Relaxed structures from a DFT study of these cases:
- MoO2Cl2 adsorbed on a full inhibitor layer of (dimethylamino)trimethylsilane (bound by SiMe3(NMe2) + H* → SiC3H9* + C2H7N; 2.7 per nm²) on amorphous WO3 with 4.1 OH per nm² (a model of tungsten's native oxide)
- the reaction O-H* + MoO2Cl2 → O-MoO2Cl* + HCl at a full inhibitor layer of (dimethylamino)trimethylsilane (bound by SiMe3(NMe2) + H* → SiC3H9* + C2H7N; 2.7 per nm²) on amorphous WO3 with 4.1 OH per nm² (a model of tungsten's native oxide)
- the reaction O-[C3H9Si]* + MoO2Cl2 → O-MoOCl2(O[C3H9Si])* at a full inhibitor layer of (dimethylamino)trimethylsilane (bound by SiMe3(NMe2) + H* → SiC3H9* + C2H7N; 2.7 per nm²) on amorphous WO3 with 4.1 OH per nm² (a model of tungsten's native oxide)
- MoO2Cl2 adsorbed on a full inhibitor layer of (dimethylamino)trimethylsilane (bound by SiMe3(NMe2) + H* → SiC3H9* + C2H7N; 2.7 per nm²), less one molecule per cell, on amorphous WO3 with 4.1 OH per nm² (a model of tungsten's native oxide)
- the reaction O-H* + MoO2Cl2 → O-MoO2Cl* + HCl at a full inhibitor layer of (dimethylamino)trimethylsilane (bound by SiMe3(NMe2) + H* → SiC3H9* + C2H7N; 2.7 per nm²), less one molecule per cell, on amorphous WO3 with 4.1 OH per nm² (a model of tungsten's native oxide)
- the reaction O-[C3H9Si]* + MoO2Cl2 → O-MoOCl2(O[C3H9Si])* at a full inhibitor layer of (dimethylamino)trimethylsilane (bound by SiMe3(NMe2) + H* → SiC3H9* + C2H7N; 2.7 per nm²), less one molecule per cell, on amorphous WO3 with 4.1 OH per nm² (a model of tungsten's native oxide)

They can include metastable forms and reference structures, such as a clean host or a free molecule. Learned potentials proposed many of the starting structures, and made any amorphous part.

A slab (C12Cl2H38MoO77Si4W24), relaxed in r2SCAN+rVV10 with the first 41 atoms held:
158
Lattice="13 0 0 -6.5 11.2583 0 0 0 30" pbc="T T F"
O 9.265 6.312 6
O 4.03 7.802 6.834
O 5.083 1.396 6.901
O 6.802 7.093 6.995
W 8.525 6.497 7.505
O 9.619 2.319 7.848
W 5.19 7.299 7.954
O -4.59 11.031 8.09
O 8.461 4.839 8.161
O -3.351 7.589 8.39
W 5.209 1.922 8.495
O -0.436 8.037 8.541
O 4.078 3.421 8.591
O 6.772 2.964 8.651
O 0 2.267 8.779
O 4.562 5.848 8.786
O 1.914 5.646 9.039
W 8.707 3.062 9.056
O 5.324 8.605 9.173
O 6.236 0.538 9.312
O -2.498 9.727 9.434
O 3.776 1.086 9.534
O 7.17 6.813 9.628
W -1.751 8.041 9.59
W 3.143 4.679 9.686
W -3.952 10.958 9.659
O -5.116 9.355 10.006
O -2.032 6.262 10.066
O 8.383 1.628 10.191
O 9.856 3.882 10.182
O 2.038 3.284 10.321
W 0.402 2.379 10.408
O 1.269 0.734 10.642
W 6.707 8.163 10.662
O -0.513 4.042 10.75
W 7.045 0.512 11.014
O 11.819 1.503 11.228
O 2.555 7.682 11.188
O 1.342 10.29 11.179
O 3.686 5.254 11.291
O -0.996 8.367 11.286
O 5.71 9.842 11.387
W -1.947 4.921 11.46
O 5.273 7.297 11.624
O 5.379 0.151 11.753
O -3.502 10.385 11.791
O 9.206 5.711 11.978
W 11.589 0.001 12.22
O 7.731 7.91 12.205
W 3.577 7.052 12.377
O 7.239 1.678 12.489
O -1.018 6.092 12.451
O 3.231 1.668 12.621
O 3.43 11.027 12.661
O 10.607 3.746 12.801
W 3.894 0.139 12.947
O 0.594 2.828 12.878
W -0.778 8.134 13.191
W 8.727 6.774 13.329
O -2.734 7.695 13.294
O 0.996 8.759 13.28
O 2.295 6.041 13.426
O 3.604 8.482 13.555
O -1.396 9.668 13.737
O 12.485 0.113 13.757
O 4.556 5.86 14.049
O 7.172 5.927 13.981
O 5.316 0.948 14.217
W 6.804 1.937 14.317
O 6.087 3.525 14.261
W 2.265 9.724 14.349
O 7.943 0.039 14.416
O 8.643 2.85 14.382
W 0.734 3.211 14.571
O 2.636 3.411 14.646
O 9.632 5.473 14.552
O -3.671 10.892 14.552
W 10.133 3.748 14.77
O -0.979 3.944 14.846
O -0.523 7.208 14.784
H -0.064 6.347 14.938
O -4.648 8.091 14.916
W 2.943 5.257 15.047
O 10.818 1.771 15.147
O 3.993 10.428 15.343
O 1.053 4.979 15.399
W 5.983 5.506 15.389
O 0.42 1.737 15.549
W -4.572 9.724 15.614
W 11.769 0.376 15.664
O 1.788 9.048 15.829
O 6.753 10.312 15.952
O 4.392 4.639 16.097
O 7.007 1.86 16.202
O 5.983 6.991 16.218
O 2.748 6.621 16.257
H -0.415 10.104 16.429
H 7.198 3.593 16.517
O 9.953 3.856 16.607
O 7.109 4.57 16.551
H -1.803 11.185 16.578
H -2.489 6.915 16.746
O -3.793 9.617 17.127
C -0.92 10.806 17.095
H 0.083 7.295 17.34
H 8.871 6.678 17.37
O 11.758 0.571 17.493
H -0.277 4.912 17.511
Si 6.668 0.962 17.576
C -3.068 6.546 17.597
H 3.66 9.168 17.634
H 2.213 10.863 17.663
Si 2.494 7.011 17.879
H 1.985 0.767 17.966
Si -2.696 4.772 17.967
H -1.27 10.252 17.969
H 1.191 2.337 18.139
H 4.842 2.486 18.202
H -0.714 3.372 18.248
C 0.743 7.582 18.16
H 4.746 7.906 18.214
H 0.71 8.67 18.225
C 8.306 0.417 18.269
H 9.027 1.238 18.253
C -0.893 4.448 18.284
C 3.738 8.312 18.304
H 6.82 9.343 18.441
H -2.826 7.179 18.456
C 1.316 1.356 18.597
H 2.127 4.654 18.597
H 3.845 5.071 18.628
C 5.756 2.14 18.696
C 2.842 5.446 18.838
Si 12.712 0.46 18.895
H 6.352 3.022 18.939
H 8.177 4.328 19.074
O 6.346 6.17 19.147
H 0.343 7.165 19.087
H 8.217 0.056 19.297
C 9.219 4.14 19.341
H -0.561 4.817 19.257
H 3.582 8.656 19.33
C 6.559 9.944 19.313
H 9.337 3.072 19.524
H 1.82 1.497 19.558
H 5.472 1.657 19.634
H 5.711 9.48 19.814
H 2.762 5.646 19.912
H -5.584 9.927 19.993
H 11.58 2.304 20.147
H 10.707 0.771 20.287
C 11.7 1.226 20.253
H 9.443 4.665 20.274
Mo 6.43 6.331 20.811
H 12.184 1.036 21.215
O 5.153 7.318 21.267
Cl 8.377 7.298 21.407
Cl 6.167 4.32 21.783

A slab (C12Cl2H38MoO77Si4W24), relaxed in r2SCAN+rVV10 with the first 41 atoms held:
158
Lattice="13 0 0 -6.5 11.2583 0 0 0 30" pbc="T T F"
O 9.265 6.312 6
O 4.03 7.802 6.834
O 5.083 1.396 6.901
O 6.802 7.093 6.995
W 8.525 6.497 7.505
O 9.619 2.319 7.848
W 5.19 7.299 7.954
O -4.59 11.031 8.09
O 8.461 4.839 8.161
O -3.351 7.589 8.39
W 5.209 1.922 8.495
O -0.436 8.037 8.541
O 4.078 3.421 8.591
O 6.772 2.964 8.651
O 0 2.267 8.779
O 4.562 5.848 8.786
O 1.914 5.646 9.039
W 8.707 3.062 9.056
O 5.324 8.605 9.173
O 6.236 0.538 9.312
O -2.498 9.727 9.434
O 3.776 1.086 9.534
O 7.17 6.813 9.628
W -1.751 8.041 9.59
W 3.143 4.679 9.686
W -3.952 10.958 9.659
O -5.116 9.355 10.006
O -2.032 6.262 10.066
O 8.383 1.628 10.191
O 9.856 3.882 10.182
O 2.038 3.284 10.321
W 0.402 2.379 10.408
O 1.269 0.734 10.642
W 6.707 8.163 10.662
O -0.513 4.042 10.75
W 7.045 0.512 11.014
O 11.819 1.503 11.228
O 2.555 7.682 11.188
O 1.342 10.29 11.179
O 3.686 5.254 11.291
O -0.996 8.367 11.286
O 5.709 9.841 11.388
W -1.947 4.921 11.461
O 5.274 7.295 11.623
O 5.379 0.152 11.753
O -3.502 10.385 11.793
O 9.205 5.714 11.978
W 11.59 0.001 12.221
O 7.73 7.91 12.206
W 3.578 7.051 12.375
O 7.24 1.674 12.492
O -1.018 6.093 12.45
O 3.231 1.668 12.622
O 3.432 11.027 12.664
O 10.606 3.747 12.801
W 3.895 0.139 12.948
O 0.59 2.827 12.88
W -0.773 8.134 13.189
W 8.729 6.776 13.332
O -2.733 7.695 13.3
O 0.999 8.758 13.28
O 2.299 6.035 13.42
O 3.606 8.48 13.554
O -1.394 9.667 13.736
O 12.487 0.112 13.757
O 7.171 5.935 13.994
O 4.559 5.862 14.052
O 5.316 0.948 14.218
W 6.806 1.935 14.32
O 6.091 3.525 14.266
O 7.944 0.035 14.422
O 8.642 2.844 14.379
W 2.271 9.723 14.352
O 9.628 5.471 14.549
W 0.728 3.212 14.572
O 2.633 3.406 14.646
O -3.668 10.895 14.555
W 10.129 3.746 14.772
O -0.983 3.945 14.85
O -0.517 7.205 14.78
H -0.055 6.343 14.931
O -4.652 8.099 14.918
W 2.947 5.249 15.039
O 10.816 1.77 15.144
O 3.996 10.425 15.342
O 1.052 4.98 15.39
W 5.983 5.505 15.396
O 0.416 1.74 15.555
W -4.571 9.73 15.62
W 11.768 0.378 15.666
O 1.799 9.041 15.831
O 6.754 10.32 15.959
O 4.393 4.628 16.093
O 7.013 1.858 16.207
O 5.973 6.98 16.246
O 2.752 6.611 16.253
H -0.433 10.118 16.356
H 7.198 3.591 16.531
O 9.941 3.857 16.605
O 7.103 4.568 16.564
H -1.804 11.211 16.558
H -2.366 6.887 16.653
O -3.789 9.62 17.132
C -0.922 10.802 17.053
H 8.969 6.717 17.228
H 0.042 7.241 17.283
O 11.74 0.572 17.493
H -0.265 4.842 17.497
C -2.982 6.567 17.495
Si 6.688 0.931 17.565
H 2.258 10.857 17.58
H 3.71 9.04 17.725
Si -2.684 4.798 17.95
Si 2.436 6.934 17.877
H -1.272 10.22 17.907
H 1.953 0.734 17.998
C 0.689 7.536 18.109
C 8.326 0.359 18.235
H 1.17 2.308 18.195
H -0.764 3.316 18.219
H 0.669 8.625 18.155
H 9.033 1.19 18.295
H 4.915 2.493 18.254
C -0.897 4.398 18.268
H -2.763 7.227 18.337
H 2.053 4.536 18.414
H 4.685 7.751 18.429
C 3.687 8.19 18.41
H 6.654 9.307 18.4
C 1.286 1.319 18.636
C 5.808 2.084 18.735
H 3.743 4.984 18.672
C 2.712 5.326 18.782
Si 12.672 0.434 18.909
H 6.439 2.924 19.036
H 0.269 7.132 19.034
H 8.168 4.549 19.105
H -0.554 4.746 19.244
H 1.726 11.18 19.233
C 9.197 4.265 19.334
C 6.49 9.908 19.296
H 3.446 8.563 19.41
H 9.229 3.188 19.511
H 1.787 1.44 19.602
H 5.492 1.56 19.641
H 2.504 5.454 19.848
H 5.671 9.46 19.858
H -5.601 9.838 19.899
H 11.497 2.281 20.119
H 10.669 0.729 20.309
C 11.648 1.21 20.255
H 9.491 4.765 20.261
O -3.64 8.334 20.693
Cl -0.765 9.808 20.809
O -1.534 6.671 20.893
H 12.145 1.061 21.218
Mo -2.144 8.143 21.421
Cl -2.405 8.088 23.654

A slab (C12ClH37MoO77Si4W24), relaxed in r2SCAN+rVV10 with the first 41 atoms held:
156
Lattice="13 0 0 -6.5 11.2583 0 0 0 30" pbc="T T F"
O 9.265 6.312 6
O 4.03 7.802 6.834
O 5.083 1.396 6.901
O 6.802 7.093 6.995
W 8.525 6.497 7.505
O 9.619 2.319 7.848
W 5.19 7.299 7.954
O -4.59 11.031 8.09
O 8.461 4.839 8.161
O -3.351 7.589 8.39
W 5.209 1.922 8.495
O -0.436 8.037 8.541
O 4.078 3.421 8.591
O 6.772 2.964 8.651
O 0 2.267 8.779
O 4.562 5.848 8.786
O 1.914 5.646 9.039
W 8.707 3.062 9.056
O 5.324 8.605 9.173
O 6.236 0.538 9.312
O -2.498 9.727 9.434
O 3.776 1.086 9.534
O 7.17 6.813 9.628
W -1.751 8.041 9.59
W 3.143 4.679 9.686
W -3.952 10.958 9.659
O -5.116 9.355 10.006
O -2.032 6.262 10.066
O 8.383 1.628 10.191
O 9.856 3.882 10.182
O 2.038 3.284 10.321
W 0.402 2.379 10.408
O 1.269 0.734 10.642
W 6.707 8.163 10.662
O -0.513 4.042 10.75
W 7.045 0.512 11.014
O 11.819 1.503 11.228
O 2.555 7.682 11.188
O 1.342 10.29 11.179
O 3.686 5.254 11.291
O -0.996 8.367 11.286
O 5.699 9.827 11.397
W -1.954 4.915 11.473
O 5.289 7.259 11.615
O 5.35 0.171 11.71
O -3.518 10.39 11.772
O 9.21 5.717 11.977
W 11.588 0.002 12.217
O 7.737 7.92 12.205
W 3.595 7.045 12.354
O -1.019 6.083 12.455
O 7.246 1.587 12.551
O 3.195 1.687 12.623
O 3.43 11.037 12.681
O 10.586 3.743 12.816
W 3.885 0.161 12.917
O 0.606 2.842 12.903
W -0.762 8.149 13.176
O 1.02 8.771 13.244
W 8.738 6.786 13.329
O -2.72 7.692 13.294
O 2.22 6.16 13.454
O 3.683 8.488 13.487
O 12.503 0.155 13.732
O -1.383 9.682 13.694
O 7.16 5.955 13.959
O 4.437 5.778 14.117
O 5.281 0.931 14.18
O 6.071 3.491 14.32
W 2.319 9.702 14.293
W 6.778 1.894 14.406
O 8.612 2.782 14.436
O -3.646 10.868 14.523
O 1.455 11.24 14.505
W 0.687 3.233 14.588
O 9.597 5.442 14.552
O 2.631 3.47 14.755
W 10.08 3.718 14.804
O -0.517 7.241 14.772
O -1.021 3.885 14.872
H -0.077 6.355 14.901
W 2.85 5.321 15.016
O -4.601 8.057 14.95
O 10.813 1.741 15.221
O 0.94 5.086 15.196
O 4.067 10.391 15.277
W 6.127 5.458 15.438
O 0.424 1.744 15.564
W -4.513 9.71 15.615
W 11.809 0.355 15.671
O 1.949 8.873 15.727
O 6.81 10.304 15.899
H -0.204 9.652 16.083
O 4.46 4.481 16.224
O 5.865 6.97 16.209
H -1.51 10.829 16.17
O 6.818 1.681 16.268
O 7.219 4.677 16.515
O 2.753 6.372 16.499
O 9.94 3.84 16.621
C -0.716 10.348 16.738
H -2.446 6.823 16.923
H 2.705 10.996 16.918
O 3.957 1.629 17.01
H 0.114 7.685 16.963
O -3.742 9.647 17.134
Si 6.859 0.437 17.413
H 8.862 6.653 17.414
H 3.724 9.103 17.409
O 11.789 0.424 17.502
Mo 3.841 3.242 17.472
H -1.193 9.787 17.54
O 2.193 3.574 17.624
C 8.66 0.172 17.744
C -3.105 6.469 17.72
H -0.386 4.599 17.818
H 9.105 1.146 17.969
Si 2.328 7.104 17.98
C 0.533 7.563 17.956
Si 10.147 4.667 18.069
H 6.374 8.97 18.095
H 1.776 0.858 18.242
H 4.581 7.817 18.247
C 3.645 8.376 18.211
H -0.043 6.811 18.497
H 0.411 8.513 18.483
H -1.012 3.147 18.594
C -1.108 4.235 18.554
H -2.902 7.074 18.608
H 2.301 10.789 18.614
H 7.911 4.081 18.864
Si 12.574 0.038 18.964
C 6.584 9.505 19.02
C 6.224 0.799 19.131
C 1.101 1.082 19.071
H 0.9 2.152 19.075
H 5.145 0.894 19.224
H 3.526 8.893 19.166
H -5.339 9.452 19.19
C 8.915 3.99 19.281
Cl 4.85 3.622 19.445
H 9.103 2.938 19.506
H -0.832 4.635 19.533
H 1.903 5.101 19.466
C 2.485 6.021 19.49
H 6.716 1.632 19.631
H 0.008 11.147 19.674
H 3.508 5.8 19.782
H 6.077 8.976 19.829
H 1.626 0.824 19.997
H 11.073 1.533 20.249
H 8.953 4.546 20.222
H 3.951 11.139 20.241
C 11.36 0.481 20.3
H 2.059 6.652 20.28
H 11.815 0.307 21.279

A slab (C12H38O75Si4W24), relaxed in r2SCAN+rVV10 with the first 41 atoms held:
153
Lattice="13 0 0 -6.5 11.2583 0 0 0 30" pbc="T T F"
O 9.265 6.312 6
O 4.03 7.802 6.834
O 5.083 1.396 6.901
O 6.802 7.093 6.995
W 8.525 6.497 7.505
O 9.619 2.319 7.848
W 5.19 7.299 7.954
O -4.59 11.031 8.09
O 8.461 4.839 8.161
O -3.351 7.589 8.39
W 5.209 1.922 8.495
O -0.436 8.037 8.541
O 4.078 3.421 8.591
O 6.772 2.964 8.651
O 0 2.267 8.779
O 4.562 5.848 8.786
O 1.914 5.646 9.039
W 8.707 3.062 9.056
O 5.324 8.605 9.173
O 6.236 0.538 9.312
O -2.498 9.727 9.434
O 3.776 1.086 9.534
O 7.17 6.813 9.628
W -1.751 8.041 9.59
W 3.143 4.679 9.686
W -3.952 10.958 9.659
O -5.116 9.355 10.006
O -2.032 6.262 10.066
O 8.383 1.628 10.191
O 9.856 3.882 10.182
O 2.038 3.284 10.321
W 0.402 2.379 10.408
O 1.269 0.734 10.642
W 6.707 8.163 10.662
O -0.513 4.042 10.75
W 7.045 0.512 11.014
O 11.819 1.503 11.228
O 2.555 7.682 11.188
O 1.342 10.29 11.179
O 3.686 5.254 11.291
O -0.996 8.367 11.286
O 5.713 9.841 11.396
W -1.948 4.919 11.469
O 5.275 7.291 11.617
O 5.375 0.157 11.746
O -3.505 10.389 11.786
O 9.205 5.714 11.987
W 11.588 0.004 12.221
O 7.731 7.912 12.209
W 3.58 7.047 12.372
O 7.24 1.669 12.495
O -1.019 6.094 12.453
O 3.225 1.68 12.601
O 3.426 11.032 12.657
O 10.61 3.752 12.817
W 3.891 0.154 12.934
O 0.571 2.833 12.917
W -0.771 8.141 13.187
O 1.001 8.765 13.248
W 8.73 6.782 13.337
O -2.73 7.695 13.301
O 2.294 6.043 13.429
O 3.618 8.483 13.536
O -1.393 9.676 13.726
O 12.479 0.136 13.758
O 4.557 5.857 14.047
O 7.168 5.953 14.005
O 5.304 0.961 14.211
W 6.806 1.931 14.329
O 6.105 3.528 14.27
W 2.272 9.726 14.319
O 7.932 0.031 14.421
O 8.645 2.83 14.401
O -3.671 10.909 14.535
W 0.722 3.214 14.607
O 9.62 5.471 14.558
O 2.622 3.41 14.656
W 10.124 3.75 14.797
O -0.501 7.228 14.782
O -0.992 3.955 14.887
O -4.624 8.101 14.939
W 2.938 5.261 15.049
H -0.047 6.369 14.963
O 10.815 1.775 15.202
O 3.998 10.421 15.306
O 1.054 4.988 15.428
W 5.973 5.51 15.396
O 0.409 1.741 15.591
W -4.549 9.745 15.617
W 11.763 0.365 15.675
O 1.804 9.001 15.777
O 6.769 10.319 15.939
O 4.385 4.626 16.086
H -1.326 10.579 16.136
O 6.968 1.83 16.222
O 2.79 6.638 16.25
O 5.939 6.98 16.257
H 7.195 3.597 16.533
O 9.906 3.866 16.626
O 7.088 4.571 16.569
H -2.096 6.794 16.676
H 0.188 9.979 16.803
C -0.696 10.576 17.025
O -3.749 9.674 17.123
H 4.075 2.071 17.22
H -3.778 6.817 17.218
O 11.711 0.452 17.508
Si 6.283 1.026 17.531
C -2.758 6.554 17.51
H 0.228 7.935 17.524
H 4.156 8.858 17.481
H -0.313 4.19 17.668
H -1.257 10.086 17.825
H 0.213 6.21 17.864
Si 2.514 7.077 17.855
C 4.802 2.032 18.036
Si -2.705 4.767 17.991
H 1.769 0.823 18.113
C 0.684 7.154 18.13
H 2.65 9.537 18.102
C 3.347 8.703 18.196
H 6.234 8.978 18.17
H 5.069 3.062 18.282
H 8.573 0.807 18.428
H -2.48 7.193 18.352
C -1.045 4.079 18.471
H -1.181 3.01 18.648
H 2.878 4.742 18.654
H 4.373 5.678 18.694
H 0.92 2.208 18.814
Si 12.563 0.104 18.939
C 7.585 0.978 18.865
C 1.106 1.14 18.921
H 4.312 1.587 18.907
C 3.297 5.727 18.877
H 8.042 4.58 18.986
C 6.544 9.562 19.037
H -5.369 9.482 19.108
H 0.465 7.358 19.183
H 3.773 8.707 19.202
C 9.063 4.412 19.334
H 7.621 1.909 19.431
H -0.636 4.527 19.379
H 7.384 0.165 19.569
H 9.149 3.388 19.698
H 1.647 0.98 19.858
H 3.142 5.926 19.941
H 6.106 9.094 19.921
H 9.246 5.082 20.179
H 3.964 11.235 20.218
C 11.384 0.56 20.302
H 11.114 1.617 20.293
H 11.833 0.337 21.274

A slab (C12Cl2H38MoO77Si4W24), relaxed in r2SCAN+rVV10 with the first 41 atoms held:
158
Lattice="13 0 0 -6.5 11.2583 0 0 0 30" pbc="T T F"
O 9.265 6.312 6
O 4.03 7.802 6.834
O 5.083 1.396 6.901
O 6.802 7.093 6.995
W 8.525 6.497 7.505
O 9.619 2.319 7.848
W 5.19 7.299 7.954
O -4.59 11.031 8.09
O 8.461 4.839 8.161
O -3.351 7.589 8.39
W 5.209 1.922 8.495
O -0.436 8.037 8.541
O 4.078 3.421 8.591
O 6.772 2.964 8.651
O 0 2.267 8.779
O 4.562 5.848 8.786
O 1.914 5.646 9.039
W 8.707 3.062 9.056
O 5.324 8.605 9.173
O 6.236 0.538 9.312
O -2.498 9.727 9.434
O 3.776 1.086 9.534
O 7.17 6.813 9.628
W -1.751 8.041 9.59
W 3.143 4.679 9.686
W -3.952 10.958 9.659
O -5.116 9.355 10.006
O -2.032 6.262 10.066
O 8.383 1.628 10.191
O 9.856 3.882 10.182
O 2.038 3.284 10.321
W 0.402 2.379 10.408
O 1.269 0.734 10.642
W 6.707 8.163 10.662
O -0.513 4.042 10.75
W 7.045 0.512 11.014
O 11.819 1.503 11.228
O 2.555 7.682 11.188
O 1.342 10.29 11.179
O 3.686 5.254 11.291
O -0.996 8.367 11.286
O 5.703 9.842 11.391
W -1.949 4.925 11.459
O 5.282 7.286 11.621
O 5.373 0.154 11.738
O -3.506 10.386 11.776
O 9.21 5.742 11.968
W 11.607 0.004 12.24
O 7.74 7.924 12.199
W 3.585 7.056 12.373
O 7.26 1.626 12.519
O -1.022 6.092 12.451
O 3.237 1.692 12.572
O 3.448 11.043 12.694
O 10.567 3.754 12.802
W 3.886 0.161 12.918
O 0.586 2.818 12.904
W -0.761 8.147 13.19
W 8.729 6.79 13.329
O 1.002 8.789 13.261
O 2.304 6.066 13.448
O -2.723 7.685 13.352
O 3.633 8.495 13.529
O -1.408 9.671 13.734
O 12.518 0.084 13.772
O 7.164 5.935 13.96
O 4.557 5.864 14.055
O 5.292 0.933 14.201
O 6.097 3.502 14.236
W 6.795 1.906 14.346
W 2.289 9.715 14.351
O 7.939 0.014 14.496
O 8.614 2.811 14.466
O 9.586 5.46 14.541
O -3.737 10.944 14.493
W 0.708 3.227 14.591
O 2.627 3.407 14.662
W 10.113 3.742 14.769
O -0.995 3.968 14.837
O -0.461 7.217 14.764
H 0.011 6.36 14.928
O 8.275 8.176 14.88
W 2.957 5.238 15.044
O 10.83 1.778 15.079
O 4.025 10.435 15.337
O 1.042 4.999 15.36
W 6.004 5.488 15.374
O 0.386 1.772 15.611
W -4.594 9.795 15.601
W 11.762 0.407 15.695
O 1.876 8.932 15.791
O 4.431 4.602 16.068
O 6.762 10.409 16.106
H 3.707 1.263 16.247
O 6.843 1.807 16.248
O 6.011 6.961 16.227
H -0.864 10.166 16.22
O 2.769 6.486 16.376
H -1.974 6.832 16.437
H 7.182 3.562 16.549
O 7.122 4.542 16.537
O 9.98 3.891 16.602
H -3.671 6.957 16.917
O -3.677 9.657 17.032
C 4.129 1.616 17.189
H 4.07 2.703 17.186
C -0.481 10.474 17.196
C -2.675 6.669 17.257
H 0.551 10.136 17.269
Si 5.88 1.044 17.409
O 11.477 0.617 17.507
H -0.259 4.848 17.663
H 0.28 7.286 17.748
Si -2.672 4.929 17.885
H 3.512 1.235 18.007
H 1.839 4.031 17.981
H -1.073 9.958 17.956
Si 2.585 6.443 18.057
H -2.395 7.352 18.065
H 4.469 8.01 18.151
O 2.924 10.333 18.157
H 7.436 7.947 18.273
H -0.82 3.359 18.429
C -0.954 4.441 18.401
H 1.524 0.137 18.473
C 1.071 7.426 18.486
H 1.306 8.489 18.514
C 2.465 4.662 18.613
H 3.459 4.217 18.656
H 4.95 6.43 18.738
H 8.122 5.331 18.83
C 4.143 7.165 18.756
C 6.532 1.624 19.054
Mo 4.145 11.017 19.058
H 7.583 1.359 19.193
H 6.441 2.709 19.155
C 8.98 4.741 19.152
O 5.578 9.934 19.24
H 8.648 3.712 19.27
C 7.683 8.068 19.329
H -0.68 4.847 19.377
H -4.236 7.966 19.436
H 0.69 7.132 19.467
C -4.923 11.193 19.543
H 2.037 4.628 19.62
H 3.996 7.503 19.785
H -3.87 11.059 19.801
H 5.968 1.167 19.871
Cl 10.385 1.869 19.884
H 7.204 7.254 19.877
Si 7.091 9.687 19.988
H 1.203 0.812 20.079
H 9.306 5.107 20.13
Cl 3.313 10.284 21.11
C 6.768 9.605 21.816
H 6.068 8.806 22.065
H 6.367 10.542 22.207
H -5.289 9.399 22.33

A slab (C9Cl2H30MoO77Si3W24), relaxed in r2SCAN+rVV10 with the first 41 atoms held:
146
Lattice="13 0 0 -6.5 11.2583 0 0 0 30" pbc="T T F"
O 9.265 6.312 6
O 4.03 7.802 6.834
O 5.083 1.396 6.901
O 6.802 7.093 6.995
W 8.525 6.497 7.505
O 9.619 2.319 7.848
W 5.19 7.299 7.954
O -4.59 11.031 8.09
O 8.461 4.839 8.161
O -3.351 7.589 8.39
W 5.209 1.922 8.495
O -0.436 8.037 8.541
O 4.078 3.421 8.591
O 6.772 2.964 8.651
O 0 2.267 8.779
O 4.562 5.848 8.786
O 1.914 5.646 9.039
W 8.707 3.062 9.056
O 5.324 8.605 9.173
O 6.236 0.538 9.312
O -2.498 9.727 9.434
O 3.776 1.086 9.534
O 7.17 6.813 9.628
W -1.751 8.041 9.59
W 3.143 4.679 9.686
W -3.952 10.958 9.659
O -5.116 9.355 10.006
O -2.032 6.262 10.066
O 8.383 1.628 10.191
O 9.856 3.882 10.182
O 2.038 3.284 10.321
W 0.402 2.379 10.408
O 1.269 0.734 10.642
W 6.707 8.163 10.662
O -0.513 4.042 10.75
W 7.045 0.512 11.014
O 11.819 1.503 11.228
O 2.555 7.682 11.188
O 1.342 10.29 11.179
O 3.686 5.254 11.291
O -0.996 8.367 11.286
O 5.694 9.816 11.34
W -1.936 4.929 11.454
O 5.27 7.281 11.627
O 5.36 0.199 11.74
O -3.506 10.385 11.791
O 9.223 5.731 11.98
O 7.728 7.887 12.208
W 5.115 11.237 12.213
O -1.01 6.107 12.439
W 3.582 7.046 12.369
O 7.26 1.648 12.513
O 3.207 1.659 12.681
O 3.462 10.997 12.699
O 10.613 3.761 12.795
O 0.638 2.848 12.873
W 3.89 0.126 12.955
W -0.713 8.158 13.168
W 8.764 6.784 13.337
O -2.728 7.726 13.353
O 1.005 8.648 13.36
O 2.376 6.009 13.488
O 3.602 8.454 13.564
O 12.582 0.034 13.678
O -1.349 9.705 13.661
O 7.246 5.882 14.028
O 4.65 5.871 14.119
O 5.3 0.943 14.235
W 6.801 1.895 14.339
O 6.105 3.498 14.293
O 8.623 2.894 14.407
W 2.397 9.764 14.447
O 1.422 11.248 14.42
W 0.721 3.252 14.555
O 9.706 5.493 14.57
O -3.67 10.852 14.575
W 10.154 3.711 14.749
O 2.605 3.491 14.76
O -0.908 4.066 14.811
O -0.629 7.141 14.813
O 10.889 1.82 14.852
H -1.418 6.584 14.924
O 8.26 8.167 14.895
W 3.099 5.297 15.11
O 3.971 10.467 15.335
W 6.113 5.441 15.447
H 0.498 5.824 15.378
O 0.42 1.773 15.501
O 1.105 5.061 15.531
W 11.767 0.481 15.7
W -4.63 9.759 15.653
O 1.826 9.004 15.851
O 6.724 10.394 16.022
O 4.494 4.585 16.133
O 7.05 1.796 16.21
H -0.374 10.127 16.197
O 2.904 6.633 16.328
O 6.112 6.901 16.317
H 7.282 3.491 16.561
O 10.092 3.783 16.583
O 7.212 4.474 16.592
H -1.805 11.094 16.572
H -1.953 6.785 17.031
C -0.87 10.707 16.977
O -3.818 9.552 17.169
O 11.488 0.84 17.337
H -3.687 6.608 17.35
Si 6.697 0.839 17.564
H 3.778 9.205 17.622
H -0.081 4.277 17.674
C -2.688 6.38 17.731
H 2.21 10.691 17.658
H 0.629 8.304 17.835
H -1.115 10.036 17.801
Si -2.519 4.554 18.038
H 0.304 6.577 18.014
Si 2.733 6.998 17.99
Cl 2.226 1.063 18.053
H 4.958 2.465 18.218
H 4.939 8.025 18.22
C 8.308 0.246 18.263
H 9.061 1.035 18.297
C 0.953 7.393 18.334
C 3.914 8.381 18.323
C -0.793 4.007 18.456
H -0.759 2.923 18.585
H 2.592 4.594 18.623
C 5.802 1.987 18.721
H 4.26 5.172 18.714
H -2.565 6.93 18.669
C 3.22 5.446 18.897
H 8.248 4.325 19.036
H 6.46 2.771 19.102
C 9.255 4.009 19.316
H 3.783 8.773 19.335
H 1.67 11.124 19.279
H -0.455 4.472 19.386
H 0.811 7.517 19.412
Cl 7.457 8.634 19.374
Mo -4.142 10.435 19.38
H 9.26 2.928 19.463
H 5.412 1.434 19.579
O -2.557 9.973 19.683
H 3.099 5.605 19.973
H 9.497 4.475 20.275
O -4.635 11.151 20.813
